Relaxed point defects in MoAl2O6 (P42/mnm)

Each is one defect in a periodic cell, named by the atoms that it adds and removes. Nearby atoms may have rearranged, and its site needn't be the most stable one. Unless it was free, the lattice is the bulk crystal's, which may come from another functional.

One O vacancy (Al24Mo12O71), relaxed in r2SCAN:
107
Lattice="-4.4867 8.9734 0 -4.4867 -4.4867 -8.5716 -4.4867 -17.9467 0" pbc="T T T"
Mo -13.435 -13.432 -8.565
O -10.338 -5.873 -8.565
Mo -8.997 -4.475 -8.553
O -7.585 -3.142 -8.555
O -10.362 -1.362 -8.561
Mo -8.963 -0.025 -8.552
O -7.625 1.387 -8.558
O -7.597 -7.598 -8.527
O -5.832 -5.83 -8.513
Al -11.13 -11.132 -7.352
O -8.09 -18.894 -7.155
O -9.856 -17.066 -7.161
Al -11.25 -15.656 -7.162
O -8.09 -14.345 -7.161
O -9.923 -12.582 -7.155
Al -6.79 -11.189 -7.162
Al -11.192 -6.785 -7.166
Al -6.679 -2.282 -7.159
O -8.136 -9.89 -7.072
O -9.893 -8.131 -7.077
O -5.376 -8.096 -7.138
Al -6.734 -6.732 -7.139
O -8.102 -5.379 -7.138
O -9.88 -3.591 -7.142
O -8.081 -0.905 -7.142
O -5.296 -3.548 -7.029
O -8.031 3.672 -7.034
Al -8.954 -17.97 -5.714
O -7.641 -16.6 -5.711
O -10.291 -14.838 -5.711
Al -8.998 -13.445 -5.714
O -7.639 -12.121 -5.706
O -10.558 -10.559 -5.74
O -5.86 -10.33 -5.702
Al -4.493 -8.975 -5.692
Al -8.92 -8.909 -5.703
O -7.611 -7.61 -5.714
O -10.343 -5.851 -5.706
O -5.886 -5.885 -5.733
Al -4.632 -4.644 -5.697
Al -8.981 -4.495 -5.692
O -7.61 -3.146 -5.699
O -5.852 -1.325 -5.707
O -7.619 1.355 -5.704
Mo -6.76 -15.691 -4.287
O -8.123 -14.32 -4.288
O -9.907 -12.564 -4.293
O -5.368 -12.593 -4.287
Mo -6.736 -11.23 -4.288
O -8.164 -9.872 -4.292
O -9.883 -8.15 -4.293
O -5.373 -8.104 -4.291
Mo -6.743 -6.741 -4.265
O -8.109 -5.376 -4.291
O -3.559 -5.293 -4.334
O -5.278 -3.569 -4.334
Mo -6.729 -2.23 -4.294
O -8.107 -0.878 -4.289
O -3.586 -0.93 -4.292
O -5.343 0.849 -4.289
Mo -6.699 2.226 -4.293
Mo -11.056 -11.057 -4.059
O -5.854 -14.82 -2.879
O -7.645 -12.115 -2.864
O -5.855 -10.333 -2.878
Al -4.494 -8.969 -2.885
Al -8.911 -8.898 -2.859
O -7.605 -7.604 -2.851
O -3.135 -7.614 -2.882
O -5.823 -5.823 -2.919
Al -8.969 -4.493 -2.885
Al -4.449 -4.461 -2.902
O -7.604 -3.146 -2.881
O -3.082 -3.083 -2.883
O -5.844 -1.348 -2.863
Al -4.498 -0.013 -2.856
O -3.151 1.338 -2.865
O -5.828 3.122 -2.865
Al -4.5 4.476 -2.856
O -10.266 -10.264 -2.701
O -5.36 -17.032 -1.477
O -8.066 -9.84 -1.479
O -3.564 -5.343 -1.509
O -5.336 -3.571 -1.511
O -5.389 -12.574 -1.437
Al -6.783 -11.189 -1.407
O -3.599 -9.877 -1.436
O -5.376 -8.087 -1.445
Al -6.714 -6.714 -1.447
Al -2.279 -6.695 -1.409
O -8.087 -5.377 -1.445
Al -6.686 -2.289 -1.412
O -3.592 -0.901 -1.413
O -5.386 0.888 -1.413
Al -2.224 2.201 -1.404
O -3.601 3.588 -1.414
O -5.388 5.382 -1.412
Al -2.239 -2.239 -1.284
O -5.823 -5.825 -0.111
O -5.856 -14.835 -0.004
Mo -4.518 -13.448 -0.019
O -3.109 -12.116 -0.009
O -5.86 -10.345 -0.009
Mo -4.473 -9.004 -0.02
O -7.583 -7.582 -0.025
O -3.146 -7.595 -0.006
Mo -4.459 -4.463 -0.022
